Relaxed crystal structures

Ti3ON3 (Cmcm), relaxed in r2SCAN:
{"group": "Cmcm", "cell": {"a": 2.852, "b": 9.616, "c": 9.943}, "sites": [["Ti", "4c", 0, 0.3723, 0.25], ["Ti", "8f", 0, 0.133, 0.0793], ["O", "4b", 0, 0.5, 0], ["N", "4c", 0, 0.0294, 0.25], ["N", "8f", 0, 0.2274, 0.6215]]}

Hf3TiN4 (Pm-3m), relaxed in r2SCAN:
{"group": "Pm-3m", "cell": {"a": 4.469}, "sites": [["Ti", "1a", 0, 0, 0], ["Hf", "3c", 0, 0.5, 0.5], ["N", "1b", 0.5, 0.5, 0.5], ["N", "3d", 0.5, 0, 0]]}
